Relaxed point defects in TeBi4Y2O8 (P42/mcm)

Each is one defect in a periodic cell, named by the atoms that it adds and removes. Nearby atoms may have rearranged, and its site needn't be the most stable one. Unless it was free, the lattice is the bulk crystal's, which may come from another functional.

One Bi vacancy (Bi31O64Te8Y16, net moment 1 μB), relaxed in r2SCAN+rVV10:
119
Lattice="10.9601 0 0 10.9601 10.9601 0 21.9202 0 20.5577" pbc="T T T"
O 10.144 2.253 1.031
O 13.213 10.144 1.031
O 21.093 10.133 0.985
O 13.19 2.23 1.078
O 4.872 2.051 1.308
O 7.52 2.066 1.288
O 7.568 4.834 1.278
O 15.788 4.828 1.256
O 10.324 4.883 1.322
O 13.011 4.872 1.308
O 10.329 7.526 1.295
O 13.026 7.52 1.288
O 15.794 7.568 1.278
O 18.553 7.593 1.329
O 15.843 10.324 1.322
O 18.486 10.329 1.295
Bi 9.011 3.405 2.299
Bi 14.347 3.387 2.332
Bi 17.115 6.155 2.33
Bi 14.365 9.011 2.299
Bi 19.964 9.004 2.258
Bi 6.189 0.726 2.385
Bi 11.686 6.189 2.385
Te 13.082 2.122 5.442
Te 10.846 4.263 5.429
Te 26.184 10.846 5.429
Te 15.684 4.724 5.55
Bi 15.713 2.102 7.895
Bi 21.305 2.094 7.938
Bi 18.485 4.779 7.924
Bi 24.022 4.753 7.895
Bi 26.699 7.525 7.924
Bi 24.014 10.345 7.938
Bi 21.262 7.483 7.971
Bi 29.403 10.301 7.971
O 19.815 0.626 9.031
O 14.365 0.708 9.029
O 17.113 0.705 9.013
O 19.902 3.397 9.003
O 22.628 3.405 9.029
O 17.193 3.481 9.039
O 17.166 6.206 8.966
O 19.896 6.154 9.024
O 22.625 6.153 9.013
O 25.401 6.233 9.039
O 19.837 8.877 8.952
O 22.546 8.855 9.031
O 25.318 8.942 9.003
O 28.074 8.936 9.024
O 11.638 0.678 9.113
O 14.401 3.441 9.107
Y 18.507 2.056 10.422
Y 23.976 7.547 10.422
Y 29.462 7.542 10.419
Y 32.196 10.276 10.43
Y 23.98 2.059 10.468
Y 21.252 4.788 10.455
Y 26.722 4.802 10.457
Y 26.709 10.292 10.455
O 30.816 8.896 11.741
O 14.381 0.698 11.795
O 17.142 0.703 11.766
O 19.872 0.716 11.785
O 22.622 0.702 11.835
O 17.137 3.412 11.784
O 19.859 3.421 11.771
O 22.618 3.421 11.795
O 25.342 3.422 11.823
O 19.853 6.177 11.763
O 22.623 6.182 11.766
O 25.332 6.177 11.784
O 28.102 6.182 11.754
O 22.636 8.912 11.785
O 25.341 8.899 11.771
O 28.098 8.893 11.763
Bi 21.231 2.055 12.922
Bi 26.732 2.063 12.923
Bi 23.983 4.812 12.923
Bi 29.463 4.804 12.901
Bi 26.724 7.542 12.901
Bi 32.196 7.543 12.898
Bi 29.463 10.275 12.898
Bi 34.935 10.271 12.922
Te 26.745 4.825 15.147
Te 32.131 10.211 15.089
Te 21.227 4.87 15.154
Te 26.791 10.267 15.154
Bi 22.636 0.716 17.808
Bi 30.866 8.946 17.944
Bi 28.096 0.701 17.979
Bi 25.386 3.466 17.963
Bi 30.86 3.477 17.951
Bi 28.113 6.192 18
Bi 33.582 6.175 17.979
Bi 36.357 8.94 17.951
O 32.241 2.067 18.898
O 32.25 10.33 18.889
O 34.947 10.321 18.898
O 23.976 2.056 18.982
O 32.219 7.561 19.036
O 40.442 10.298 19.036
O 26.737 2.096 19.06
O 29.48 2.096 19.09
O 26.75 4.829 19.056
O 29.483 4.832 19.078
O 32.214 4.824 19.061
O 34.977 4.817 19.06
O 34.977 7.56 19.09
O 37.712 7.563 19.078
O 37.705 10.294 19.061
O 29.481 7.561 19.159
Y 30.898 0.744 20.424
Y 33.624 8.978 20.424
Y 25.289 0.739 20.451
Y 28.134 3.416 20.451
Y 33.619 3.369 20.451
Y 30.857 6.218 20.458
Y 36.297 6.214 20.451
Y 39.098 8.937 20.458
